Relaxed surfaces of Rh9In3Sn8K3 (R-3m)

Miller indices refer to the conventional cell with roughly a = 5.6 Å, c = 60.0 Å. A slab's termination, or an adsorbate's site, needn't be the most stable one. Unless it was free, the lattice is the bulk crystal's, which may come from another functional.

A (0001) slab (3 In, 3 K, 9 Rh and 8 Sn atoms), relaxed in r2SCAN+rVV10 with the first 12 atoms held:
23
Lattice="5.6321 0 0 -2.8161 4.8776 0 0 0 32.8989" pbc="T T F"
Rh 0 1.636 13.31
Rh -1.399 4.06 13.31
Rh 1.399 4.06 13.31
In 2.816 1.626 13.44
Sn 0 0 15.415
Sn 0 3.252 15.43
Rh 0 1.626 17.536
In 2.816 1.626 17.536
Rh -1.408 4.065 17.536
Rh 1.408 4.065 17.536
Sn 0 0 19.643
Sn 0 3.252 19.657
K 0 0 7.495
K 2.816 1.626 9.92
Sn 0 0 11.197
Sn 0 3.252 11.167
In 2.816 1.626 21.708
Rh 0 1.624 21.761
Rh -1.41 4.066 21.761
Rh 1.41 4.066 21.761
Sn 0 0 23.895
Sn 0 3.252 23.89
K 2.816 1.626 25.475

A (10-11) slab (9 In, 9 K, 27 Rh and 24 Sn atoms), relaxed in r2SCAN+rVV10 with the first 25 atoms held:
69
Lattice="5.6321 0 0 -2.8161 19.5798 0 0 0 29.6824" pbc="T T F"
K 2.816 12.023 12.181
Sn 2.816 6.505 12.641
Sn 2.816 2.234 12.997
Sn 0 17.601 13.348
Rh 1.417 4.413 13.626
Rh 4.216 4.413 13.626
Sn 0 13.423 13.696
Rh 1.408 0.203 13.982
Rh 4.224 0.203 13.982
K 0 9.992 13.982
Sn 0 6.562 14.268
Rh -1.417 15.571 14.338
Rh 1.417 15.571 14.338
Sn 0 2.384 14.616
Sn 2.816 17.751 14.967
Sn 2.816 13.479 15.323
K 2.816 7.962 15.782
In 2.816 4.487 16.072
Rh 0 4.617 16.071
Rh 0 0.405 16.412
In 2.816 0.405 16.412
Rh 2.816 15.773 16.753
In 0 15.902 16.752
K 0 12.428 17.042
Sn 0 6.91 17.501
K 2.82 9.389 7.616
Sn 0 6.115 7.924
Sn 0 1.907 8.412
Sn 2.816 13.014 8.796
Sn 2.816 17.186 8.757
Rh 1.356 4.089 8.937
Rh 4.277 4.089 8.937
Rh -1.473 19.395 9.279
Rh 1.473 19.395 9.278
Sn 2.817 6.285 9.402
Rh -1.466 15.113 9.648
Rh 1.467 15.113 9.648
Sn 2.816 1.989 9.712
Sn 0 17.314 10.039
Sn 0 12.975 10.33
K 0.001 8.061 10.86
Rh 2.817 4.213 11.209
In 0 4.198 11.298
Rh 0 19.573 11.54
In 0 0.012 11.653
Rh 0 15.363 11.887
In 2.816 15.501 11.99
Sn 0 2.633 17.845
Sn 2.815 18.025 18.187
Rh 4.213 4.812 18.45
Rh 1.419 4.813 18.451
Sn 2.815 13.878 18.669
Rh 1.435 0.599 18.8
Rh 4.196 0.599 18.8
K 2.82 10.431 19.192
Rh -1.366 16.045 19.162
Rh 1.366 16.044 19.162
Sn 2.818 6.923 19.312
Sn 2.816 2.778 19.507
Sn 0 18.223 20.005
Sn -0.002 13.965 20.31
In 0 4.578 20.794
Rh 2.816 4.908 20.935
In 0 0.87 21.123
Rh 2.816 0.889 21.255
K 0.002 7.789 21.395
In 2.816 16.53 21.437
Rh 0 16.211 21.613
K 2.814 13.419 22.519

A (11-23) slab (12 In, 12 K, 36 Rh and 32 Sn atoms), relaxed in r2SCAN+rVV10 with the first 37 atoms held:
92
Lattice="9.7552 0 0 -1.6259 19.7144 0 0 0 27.9331" pbc="T T F"
Rh 2.444 2.374 11.775
Rh 7.321 2.371 11.792
Rh 8.139 13.52 11.969
In 3.252 13.649 11.988
Sn 0 15.618 12.272
Sn 6.503 15.604 12.27
In 3.252 17.703 12.573
Rh 8.129 17.703 12.573
Sn 1.626 0.088 12.876
Sn 8.129 0.074 12.874
In 4.878 2.043 13.158
Rh -0.01 2.171 13.177
Rh 0.808 13.321 13.354
Rh 5.686 13.318 13.371
Sn 1.626 4.237 13.475
Sn 8.129 4.316 13.486
K 4.878 5.494 13.656
K 1.626 7.645 13.967
Rh 0.813 17.502 13.967
Rh 5.691 17.502 13.967
K 8.129 9.796 14.277
Sn 4.878 10.974 14.447
Sn 1.626 11.052 14.458
Rh 2.444 1.969 14.579
Rh 7.321 1.971 14.562
Rh 3.262 13.118 14.757
In 8.129 13.246 14.775
Sn 1.626 15.201 15.057
Sn 4.878 15.216 15.059
Rh 3.252 17.301 15.36
In 8.129 17.301 15.36
Sn 1.626 19.386 15.661
Sn 4.878 19.4 15.663
In 0 1.641 15.945
Rh 4.868 1.769 15.964
Rh 5.686 12.918 16.142
Rh 0.808 12.916 16.159
K 3.452 15.285 6.389
Rh 0.538 14.226 8.029
K 8.248 10.926 8.384
Sn 1.77 12.014 8.532
Rh 5.987 18.204 8.591
Sn 4.857 11.914 8.748
K 5.003 7.566 9.086
Rh 7.634 2.776 9.214
Rh 3.296 13.993 9.315
In 8.067 14.232 9.361
Sn 1.636 16.073 9.43
Sn 4.951 16.035 9.457
Sn 6.595 0.509 9.834
Rh 3.288 18.098 9.872
In 8.201 18.092 9.909
Sn 3.38 0.452 10.245
In 0.081 2.341 10.491
Rh 4.92 2.5 10.514
Sn 6.468 4.667 10.533
K -0.01 5.81 10.457
Rh 5.704 13.747 10.517
Sn 3.332 4.604 10.565
Rh 0.858 13.714 10.6
Rh 0.83 17.906 11.117
Rh 5.661 17.935 11.211
K 3.193 10.189 11.387
Sn 0.006 11.423 11.589
Sn 6.492 11.42 11.573
Sn 3.269 3.847 16.42
Sn 6.524 3.865 16.395
K 0.121 5.177 16.522
Rh 0.782 17.116 16.725
Rh 5.701 17.07 16.824
Rh 2.398 1.483 17.322
Sn -0.127 10.64 17.265
Rh 7.328 1.515 17.429
Rh 8.133 12.792 17.403
K 3.209 9.62 17.529
Sn 6.521 10.694 17.532
In 3.167 13.058 17.451
Sn 0.034 14.768 17.894
Sn 6.51 14.826 17.944
In 3.306 16.898 18.017
Rh 8.164 16.89 18.034
K 7.105 7.178 18.275
Sn 6.653 18.98 18.312
In 4.927 1.204 18.568
Rh 0.042 1.359 18.62
Rh 5.375 12.672 18.74
Sn 0.077 18.906 18.694
Sn 8.183 3.407 19.104
Sn 1.701 3.403 19.205
Rh 1.092 16.616 19.313
Rh 2.748 1.181 19.942
K 4.993 3.594 21.018

A (01-12) slab (9 In, 9 K, 27 Rh and 24 Sn atoms), relaxed in r2SCAN+rVV10 with the first 23 atoms held:
69
Lattice="5.6321 0 0 0 19.7813 0 0 0 29.4278" pbc="T T F"
Sn 2.816 11.683 12.591
In 0 2.437 12.699
Rh 2.816 2.563 12.73
K 0 5.876 13.272
Sn 2.816 15.818 13.28
Rh 1.399 13.608 13.741
Rh 4.233 13.608 13.741
Sn 2.816 0.207 13.975
Sn 0 11.338 14.182
Rh 1.408 17.777 14.431
Rh 4.224 17.777 14.431
Sn 2.816 4.435 14.68
Sn 0 15.565 14.887
Rh 1.417 2.165 15.121
Rh 4.216 2.165 15.121
K 2.816 9.896 15.59
Sn 0 19.736 15.581
Rh 0 13.209 16.132
In 2.816 13.335 16.163
Sn 0 4.09 16.271
K 0 7.485 16.837
Rh 0 17.376 16.837
In 2.816 17.376 16.837
K 2.816 6.277 7.356
Sn 0 12.54 7.809
Rh 0 3.295 7.941
In 2.816 3.04 8.059
Sn 0 16.579 8.719
Sn 0 0.983 9.072
Rh 1.366 14.366 9.088
Rh 4.267 14.366 9.088
Sn 2.816 12.098 9.261
Sn 0 5.246 9.674
Rh 1.336 18.582 9.774
Rh 4.297 18.582 9.774
Sn 2.816 16.402 10.006
Rh 1.362 2.944 10.357
Rh 4.27 2.944 10.357
Sn 2.816 0.776 10.759
K 0 10.686 10.758
K 2.816 8.334 11.032
Rh 2.816 14.028 11.317
Sn 2.816 4.907 11.362
In 0 14.119 11.445
Rh 2.816 18.173 12.016
In 0 18.168 12.124
In 2.816 1.614 17.405
Sn 0 10.901 17.504
Rh 0 1.773 17.558
Sn 0 15.025 18.07
K 2.816 4.949 18.243
Rh 1.45 12.865 18.526
Rh 4.182 12.865 18.526
Sn 0 19.126 18.805
Sn 2.816 10.548 19.086
Rh 1.443 16.944 19.204
Rh 4.19 16.944 19.204
Rh 1.467 1.301 19.76
Rh 4.165 1.301 19.76
Sn 0 3.535 19.852
Sn 2.816 14.745 19.898
Sn 2.816 18.914 20.435
In 0 12.749 20.849
Rh 2.816 12.39 20.933
K 0 9.45 20.975
Sn 2.816 2.914 21.287
In 0 16.624 21.499
Rh 2.816 16.654 21.643
K 2.816 6.076 22.363

A (01-12) slab (15 In, 15 K, 45 Rh and 40 Sn atoms), relaxed in r2SCAN+rVV10 with the first 23 atoms held:
115
Lattice="5.6321 0 0 0 19.7813 0 0 0 39.0502" pbc="T T F"
Sn 0 10.881 17.402
In 2.816 1.635 17.51
Rh 0 1.761 17.541
K 2.816 5.074 18.083
Sn 0 15.016 18.092
Rh 1.417 12.806 18.552
Rh 4.216 12.806 18.552
Sn 0 19.186 18.787
Sn 2.816 10.536 18.993
Rh 1.408 16.975 19.242
Rh 4.224 16.975 19.242
Sn 0 3.633 19.491
Sn 2.816 14.764 19.698
Rh 1.399 1.363 19.932
Rh 4.233 1.363 19.932
K 0 9.095 20.401
Sn 2.816 18.934 20.393
Rh 2.816 12.407 20.943
In 0 12.533 20.974
Sn 2.816 3.288 21.082
K 2.816 6.683 21.648
In 0 16.574 21.648
Rh 2.816 16.574 21.648
K 2.816 19.311 7
Rh 0 3.304 7.966
In 2.816 3.241 8.101
Sn 0 12.341 8.126
K 2.816 6.83 8.172
Sn 0 16.537 8.748
Sn 0 1.028 9.146
Rh 1.383 14.337 9.105
Rh 4.249 14.337 9.105
Sn 2.816 12.034 9.452
Sn 0 5.227 9.725
Rh 1.319 18.585 9.784
Rh 4.313 18.585 9.784
Sn 2.816 16.41 10.024
Rh 1.369 2.985 10.406
Rh 4.263 2.985 10.406
Sn 2.816 0.786 10.778
K 0 9.802 10.827
Rh 2.816 14.081 11.349
Sn 2.816 4.98 11.414
In 0 13.973 11.438
Rh 2.816 18.182 12.028
In 0 18.166 12.168
Sn 2.816 11.664 12.518
Rh 2.816 2.6 12.744
In 0 2.506 12.787
K 0 6.212 13.174
Sn 2.816 15.83 13.317
Rh 1.42 13.593 13.751
Rh 4.212 13.593 13.751
Sn 2.816 0.233 13.974
Sn 0 11.343 14.15
Rh 1.422 17.79 14.457
Rh 4.21 17.79 14.457
Sn 2.816 4.48 14.657
Sn 0 15.559 14.885
Rh 1.427 2.183 15.14
Rh 4.206 2.183 15.14
K 2.816 9.709 15.393
Sn 0 19.752 15.585
Rh 0 13.203 16.13
Sn 0 4.108 16.24
In 2.816 13.274 16.174
Rh 0 17.375 16.836
In 2.816 17.373 16.863
K 0 7.459 17.006
Sn 2.816 10.062 22.245
In 0 0.887 22.309
Rh 2.816 0.971 22.359
Sn 2.816 14.201 22.895
K 0 4.392 23.106
Rh 1.39 11.988 23.346
Rh 4.243 11.988 23.346
Sn 2.816 18.4 23.601
Sn 0 9.691 23.828
Rh 1.41 16.166 24.034
Rh 4.222 16.166 24.034
Sn 2.816 2.827 24.349
Sn 0 13.953 24.486
Rh 1.395 0.587 24.741
Rh 4.238 0.587 24.741
Sn 0 18.12 25.157
K 2.816 7.959 25.348
Rh 0 11.583 25.735
In 2.816 11.691 25.702
Sn 0 2.481 26.031
Rh 0 15.766 26.438
In 2.816 15.768 26.377
In 2.816 0.132 27.048
Rh 0 0.066 27.142
Sn 0 9.273 27.09
K 2.816 4.201 27.715
Sn 0 13.412 27.679
Rh 1.464 11.255 28.101
Rh 4.168 11.255 28.101
Sn 0 17.495 28.423
Sn 2.816 8.955 28.716
Rh 1.465 15.326 28.784
Rh 4.167 15.326 28.784
Sn 0 2.047 29.16
Rh 1.437 19.514 29.375
Rh 4.196 19.514 29.375
Sn 2.816 13.108 29.577
Sn 2.816 17.345 30.004
K 0 7.299 30.152
In 0 10.813 30.334
Sn 2.816 1.637 30.488
Rh 2.816 10.757 30.575
In 0 15.183 31.053
Rh 2.816 15.072 31.248
K 2.816 4.382 32.458
K 0 12.562 33.206

A (0001) slab (6 In, 6 K, 18 Rh and 16 Sn atoms), relaxed in r2SCAN+rVV10:
46
Lattice="5.6321 0 0 0 9.7552 0 0 0 35.0722" pbc="T T F"
K 0 0.544 7.618
K 0 6.398 9.493
K 2.816 1.709 10.008
Sn 0 3.293 11.174
Sn 2.816 4.944 11.203
Sn 2.816 8.091 11.172
Sn 0 9.688 11.173
Rh 0 1.622 13.267
Rh 1.411 4.065 13.31
Rh 4.221 4.065 13.31
Rh 1.414 8.938 13.31
Rh 4.218 8.938 13.31
In 2.816 1.625 13.434
In 0 6.502 13.365
Rh 2.816 6.509 13.359
Sn 0 0.006 15.411
Sn 0 3.24 15.409
Sn 2.816 4.868 15.434
Sn 2.816 8.144 15.44
Rh 0 1.626 17.536
In 2.816 1.626 17.536
Rh 1.401 4.057 17.535
Rh 4.231 4.057 17.535
In 0 6.503 17.536
Rh 2.816 6.503 17.536
Rh 1.401 8.95 17.537
Rh 4.231 8.95 17.537
Sn 2.816 4.863 19.632
Sn 2.816 8.139 19.638
Sn 0 0.012 19.663
Sn 0 3.245 19.662
In 2.816 1.626 21.638
In 0 6.505 21.708
Rh 2.816 6.497 21.713
Rh 0 1.63 21.805
Rh 1.414 4.069 21.762
Rh 4.218 4.069 21.762
Rh 1.411 8.942 21.762
Rh 4.221 8.942 21.762
Sn 0 3.319 23.899
Sn 2.816 4.916 23.9
Sn 2.816 8.063 23.869
Sn 0 9.714 23.898
K 2.816 1.543 25.064
K 0 6.609 25.579
K 0 2.707 27.454

A (02-21) slab (15 In, 15 K, 45 Rh and 40 Sn atoms), relaxed in r2SCAN+rVV10 with the first 38 atoms held:
115
Lattice="5.6321 0 0 -2.8161 39.0583 0 0 0 27.6001" pbc="T T F"
In 2.816 3.89 11.606
Rh 0 4.019 11.621
Rh -1.399 23.549 11.606
Rh 1.399 23.549 11.606
K 2.816 7.373 11.751
Sn 2.816 12.905 11.981
Sn 2.816 17.188 12.16
Sn 2.816 21.412 12.336
Sn 2.816 25.6 12.51
K 2.816 29.04 12.653
Sn 2.816 32.48 12.797
Sn 2.816 36.668 12.971
Sn 0 1.834 13.147
Sn 0 6.116 13.326
K 0 11.648 13.556
Rh 2.816 15.003 13.686
In 0 15.132 13.701
Rh -1.399 34.531 13.701
Rh 1.399 34.531 13.701
In 0 19.225 13.872
Rh 2.816 19.225 13.872
Rh -1.408 38.754 13.872
Rh 1.408 38.754 13.872
Rh 1.399 3.918 14.043
Rh 4.233 3.918 14.043
In 0 23.318 14.042
Rh 2.816 23.447 14.058
K 0 26.801 14.187
Sn 0 32.333 14.418
Sn 0 36.615 14.596
Sn 2.816 1.781 14.772
Sn 2.816 5.97 14.947
K 2.816 9.409 15.09
Sn 2.816 12.849 15.233
Sn 2.816 17.038 15.408
Sn 2.816 21.262 15.584
Sn 2.816 25.544 15.762
K 2.816 31.076 15.993
K 2.822 35.355 6.221
Sn 0.001 32.726 7.828
K 2.815 12.615 7.998
Sn 0 36.853 8.364
Sn 2.816 2.063 8.519
Sn 2.815 6.295 8.47
Rh 0 15.3 8.834
K 2.816 26.811 8.773
K -0.001 9.469 9.009
In 2.816 15.666 9.023
Rh 0 19.396 9.024
Rh -1.342 34.684 8.989
Rh 1.343 34.685 8.988
Rh -1.351 38.958 9.143
Rh 1.351 38.958 9.143
In 2.816 19.394 9.15
Rh 0 23.682 9.185
Rh 1.46 4.166 9.291
Rh 4.172 4.167 9.291
In 2.816 23.44 9.283
Sn 2.816 32.48 9.397
Sn 2.817 36.807 9.702
Sn 0 2.009 9.842
Sn 0 6.245 10.028
Sn -0.001 13.073 10.186
Sn 0 17.266 10.492
Sn 0 21.476 10.548
Sn 0 25.731 10.789
K 0 31.12 10.97
Rh 2.816 34.639 11.245
Rh 1.388 15.095 11.297
Rh 4.243 15.095 11.297
In 0 34.712 11.374
Rh 2.816 38.867 11.422
Rh -1.376 19.345 11.481
Rh 1.376 19.345 11.481
In 0 38.869 11.527
Rh 1.368 14.918 16.089
Rh 4.265 14.918 16.089
Rh 0 34.438 16.131
In 2.816 34.573 16.056
In 2.816 38.663 16.217
Rh -1.377 19.103 16.262
Rh 1.377 19.103 16.263
Rh 0 38.654 16.316
In 0 3.753 16.385
Rh -1.389 23.356 16.446
Rh 1.389 23.356 16.447
Rh 2.816 3.796 16.491
K 0 7.41 16.725
Sn 0 12.697 16.937
Sn 0.001 16.979 17.211
Sn 0 21.185 17.244
Sn 0.001 25.378 17.562
Sn 0 32.21 17.725
Sn 0 36.449 17.903
Sn 2.816 1.636 18.083
Sn 2.816 5.969 18.268
In 2.816 14.974 18.402
Rh -1.476 34.295 18.411
Rh 1.475 34.295 18.411
Rh 0 14.747 18.527
In 2.816 19.068 18.594
Rh -1.473 38.554 18.587
Rh 1.472 38.554 18.588
Rh 1.357 3.763 18.744
Rh 4.275 3.763 18.744
Rh 0 19.066 18.722
In 2.816 22.783 18.719
K 0.002 29.004 18.789
Rh 0 23.146 18.907
K 2.816 11.616 19.036
Sn 2.816 36.391 19.227
Sn 2.817 32.167 19.262
Sn 0 1.612 19.385
Sn 0 5.744 19.787
K 2.817 25.827 19.762

A (02-21) slab (15 In, 15 K, 45 Rh and 40 Sn atoms), relaxed in r2SCAN+rVV10 with the first 46 atoms held:
115
Lattice="5.6321 0 0 -2.8161 39.0583 0 0 0 29.1341" pbc="T T F"
Sn 2.816 21.412 12.192
Sn 2.816 25.6 12.367
K 2.816 29.04 12.51
Sn 2.816 32.48 12.653
Sn 2.816 36.668 12.828
Sn 0 1.834 13.004
Sn 0 6.116 13.182
K 0 11.648 13.413
Rh 2.816 15.003 13.543
In 0 15.132 13.558
Rh -1.399 34.531 13.557
Rh 1.399 34.531 13.557
In 0 19.225 13.728
Rh 2.816 19.225 13.728
Rh -1.408 38.754 13.728
Rh 1.408 38.754 13.728
Rh 1.399 3.918 13.899
Rh 4.233 3.918 13.899
In 0 23.318 13.899
Rh 2.816 23.447 13.914
K 0 26.801 14.044
Sn 0 32.333 14.275
Sn 0 36.615 14.453
Sn 2.816 1.781 14.629
Sn 2.816 5.97 14.803
K 2.816 9.409 14.947
Sn 2.816 12.849 15.09
Sn 2.816 17.038 15.265
Sn 2.816 21.262 15.441
Sn 2.816 25.544 15.619
K 2.816 31.076 15.849
Rh 1.399 14.901 15.994
Rh 4.233 14.901 15.994
Rh 0 34.43 15.979
In 2.816 34.559 15.995
Rh 1.408 19.123 16.165
Rh 4.224 19.123 16.165
Rh 0 38.652 16.165
In 2.816 38.652 16.165
In 0 3.687 16.336
Rh -1.417 23.346 16.336
Rh 1.417 23.346 16.336
Rh 2.816 3.816 16.351
K 0 7.17 16.481
Sn 0 12.702 16.711
Sn 0 16.985 16.89
K 0 3.431 6.42
Sn 0.001 32.742 7.835
Sn 0 36.875 8.23
Sn 2.816 2.1 8.44
Sn 2.815 6.353 8.406
K 2.816 11.253 8.555
Rh 0 15.292 8.722
Rh -1.361 34.725 8.846
Rh 1.361 34.726 8.845
In 2.816 15.24 8.868
Rh -1.348 38.992 9.002
Rh 1.348 38.992 9.002
Rh 1.471 4.216 9.202
Rh 4.161 4.216 9.202
Sn 2.816 32.521 9.353
Sn 2.816 36.846 9.522
Sn 0 2.021 9.771
Sn 0 6.343 9.91
Sn -0.001 13.057 10.021
Sn 0 17.245 10.404
K 0 30.85 10.736
Sn 0 21.448 10.802
Sn -0.001 25.698 10.836
Rh 2.816 34.668 11.108
Rh 1.383 15.052 11.176
Rh 4.249 15.052 11.176
In 0 34.667 11.209
Rh 2.816 38.855 11.284
Rh -1.362 19.303 11.409
Rh 1.362 19.303 11.409
In 0 38.847 11.394
Rh 0 4.042 11.47
In 2.816 4.02 11.585
K 2.816 7.893 11.558
Rh -1.36 23.551 11.576
Rh 1.359 23.551 11.576
Sn 2.816 12.876 11.797
Sn 2.816 17.152 11.967
Sn 0 21.174 17.133
Sn 0.001 25.366 17.41
Sn 0 32.257 17.637
Sn -0.001 36.483 17.726
Sn 2.816 1.615 17.859
Sn 2.816 5.866 18.199
In 2.816 15.314 18.298
Rh -1.464 34.359 18.315
Rh 1.464 34.359 18.316
Rh 0 14.817 18.371
In 2.816 19.001 18.504
K 0 28.964 18.487
Rh 0 18.986 18.562
In 2.816 22.762 18.621
Rh -1.437 38.541 18.558
Rh 1.437 38.541 18.558
Rh 1.386 3.661 18.742
Rh 4.247 3.661 18.742
K 2.816 12.14 18.789
Rh 0 23.14 18.777
Sn 2.816 32.237 19.132
Sn 2.816 36.376 19.375
Sn 0.001 1.516 19.597
K 0.001 9.166 19.609
K 2.817 25.831 19.578
Sn 0.001 5.68 19.878
In 0 38.431 20.874
In 2.816 3.21 21.044
Rh 2.816 38.377 20.992
Rh 0 3.479 21.227
K 2.817 6.356 22.04

A (01-15) slab (9 In, 9 K, 27 Rh and 24 Sn atoms), relaxed in r2SCAN+rVV10 with the first 35 atoms held:
69
Lattice="5.6321 0 0 2.8161 21.1379 0 0 0 30.9219" pbc="T T F"
Sn 5.632 7.181 12.282
Sn 5.632 16.218 12.525
Rh 4.216 18.475 12.579
Rh 7.049 18.475 12.579
Sn 2.816 20.786 12.667
In 2.816 13.635 13.21
Rh 5.632 13.635 13.21
Sn 2.816 6.483 13.753
Rh 1.417 8.794 13.84
Rh 4.216 8.794 13.84
Sn 5.632 11.051 13.895
Sn 5.632 20.088 14.137
K 5.632 4.759 14.796
In 2.816 17.416 14.785
Rh 5.632 17.532 14.844
Sn 2.816 10.44 15.401
K 2.816 2.128 15.461
Rh 4.224 12.697 15.461
Rh 7.04 12.697 15.461
Sn 5.632 14.954 15.521
Rh 2.816 7.862 16.078
In 5.632 7.977 16.137
K 2.816 20.634 16.126
Sn 2.816 5.306 16.785
Sn 2.816 14.342 17.027
Rh 4.233 16.6 17.082
Rh 7.032 16.6 17.082
Sn 5.632 18.91 17.169
Rh 2.816 11.759 17.712
In 5.632 11.759 17.712
Sn 5.632 4.607 18.255
Rh 1.399 6.918 18.343
Rh 4.233 6.918 18.343
Sn 2.816 9.175 18.397
Sn 2.816 18.212 18.639
Sn 2.817 9.048 7.91
Sn 5.632 8.349 9.213
Rh 1.451 10.61 9.492
Rh 4.181 10.61 9.493
Sn 2.816 12.846 9.607
K 2.816 6.31 10.102
In 5.632 18.84 10.287
Rh 2.816 19.356 10.374
K 2.816 0.822 10.783
Sn 5.632 12.376 10.85
Sn 2.816 16.84 10.943
Rh 4.166 14.563 11.064
Rh 7.098 14.563 11.063
K 5.632 3.616 11.432
Rh 5.632 9.772 11.588
In 2.816 9.747 11.692
In 5.632 15.609 19.217
Rh 2.816 15.63 19.341
K 5.632 0.567 19.558
Rh 4.259 10.794 19.917
Rh 7.005 10.794 19.917
Sn 5.632 8.49 20.045
Sn 2.816 13.002 20.033
K 2.816 3.365 20.093
Rh 5.632 5.96 20.547
In 2.816 6.483 20.638
K 5.632 18.93 20.833
Rh 4.281 14.706 21.406
Rh 6.984 14.706 21.407
Sn 5.632 12.431 21.556
Sn 2.816 16.931 21.781
In 2.816 9.943 22.072
Rh 5.632 9.938 22.207
Sn 5.632 16.201 23.061

A (01-15) slab (15 In, 15 K, 45 Rh and 40 Sn atoms), relaxed in r2SCAN+rVV10 with the first 35 atoms held:
115
Lattice="5.6321 0 0 2.8161 21.1379 0 0 0 39.9267" pbc="T T F"
Sn 2.816 5.306 16.785
Sn 2.816 14.342 17.027
Rh 4.233 16.6 17.082
Rh 7.032 16.6 17.082
Sn 5.632 18.91 17.169
Rh 2.816 11.759 17.712
In 5.632 11.759 17.712
Sn 5.632 4.607 18.255
Rh 1.399 6.918 18.343
Rh 4.233 6.918 18.343
Sn 2.816 9.175 18.397
Sn 2.816 18.212 18.639
K 2.816 2.883 19.298
In 5.632 15.54 19.288
Rh 2.816 15.656 19.347
Sn 5.632 8.564 19.904
K 5.632 0.252 19.963
Rh 4.224 10.821 19.963
Rh 7.04 10.821 19.963
Sn 2.816 13.078 20.023
Rh 5.632 5.986 20.58
In 2.816 6.101 20.639
K 5.632 18.758 20.628
Sn 5.632 3.43 21.287
Sn 5.632 12.466 21.53
Rh 4.216 14.724 21.584
Rh 7.049 14.724 21.584
Sn 2.816 17.034 21.671
In 2.816 9.883 22.215
Rh 5.632 9.883 22.215
Sn 2.816 2.732 22.758
Rh 1.417 5.042 22.845
Rh 4.216 5.042 22.845
Sn 5.632 7.3 22.9
Sn 5.632 16.336 23.142
Sn 2.818 8.925 8.03
K 5.633 0.597 8.702
K 5.631 16.111 8.67
Sn 5.633 8.291 9.291
Rh 1.441 10.588 9.503
Rh 4.193 10.588 9.503
Sn 2.817 12.818 9.642
K 2.817 6.02 10.155
Rh 2.815 19.321 10.361
In 5.633 19.434 10.5
Sn 5.634 12.369 10.866
Sn 2.817 16.848 11.045
Rh 4.144 14.549 11.12
Rh 7.122 14.55 11.117
Rh 5.633 9.781 11.618
In 2.816 9.691 11.689
Sn 5.632 7.141 12.241
K 2.817 2.035 12.428
Sn 5.633 16.262 12.536
Sn 2.817 20.84 12.475
Rh 4.2 18.499 12.667
Rh 7.067 18.497 12.668
Rh 5.633 13.641 13.21
In 2.816 13.594 13.338
Sn 2.816 6.463 13.757
Rh 1.4 8.763 13.843
Rh 4.232 8.763 13.842
Sn 5.632 11.044 13.93
Sn 5.634 20.157 14.154
K 5.632 4.428 14.695
In 2.817 17.484 14.865
Rh 5.632 17.554 14.862
Sn 2.816 10.43 15.397
Rh 4.238 12.694 15.478
Rh 7.026 12.693 15.478
Sn 5.632 14.969 15.522
Rh 2.816 7.863 16.079
In 5.632 7.896 16.124
K 2.817 21.049 16.062
K 5.629 0.64 23.849
In 2.816 13.734 23.795
Rh 5.632 13.784 23.852
Sn 2.816 6.682 24.395
Rh 1.409 8.948 24.45
Rh 4.223 8.948 24.449
Sn 5.632 11.213 24.529
Rh 2.817 4.085 25.063
In 5.632 4.179 25.079
K 2.813 17.127 25.209
Sn 2.813 1.532 25.843
Sn 2.816 10.595 25.986
Rh 4.216 12.879 26.082
Rh 7.048 12.88 26.082
Sn 5.631 15.176 26.186
In 5.633 8.027 26.642
Rh 2.816 8.003 26.699
K 5.611 19.461 27.208
Rh 1.366 3.196 27.299
Rh 4.263 3.192 27.302
Sn 5.63 0.801 27.389
Sn 2.814 5.407 27.376
Sn 2.816 14.476 27.708
In 5.632 11.917 28.226
Rh 2.816 11.852 28.302
Rh 1.365 7.05 28.884
Rh 4.267 7.052 28.884
Sn 2.815 9.255 29.017
Sn 5.624 4.725 29.064
In 2.822 2.211 29.462
Rh 5.642 2.198 29.569
K 5.63 15.562 29.801
Rh 4.262 10.996 30.399
Rh 7.003 10.997 30.4
Sn 5.634 8.739 30.498
Sn 2.816 13.277 30.667
K 8.295 20.563 30.8
In 2.825 6.207 31.045
Rh 5.636 6.238 31.17
Sn 5.631 12.625 31.906
K 0.54 3.466 32.484
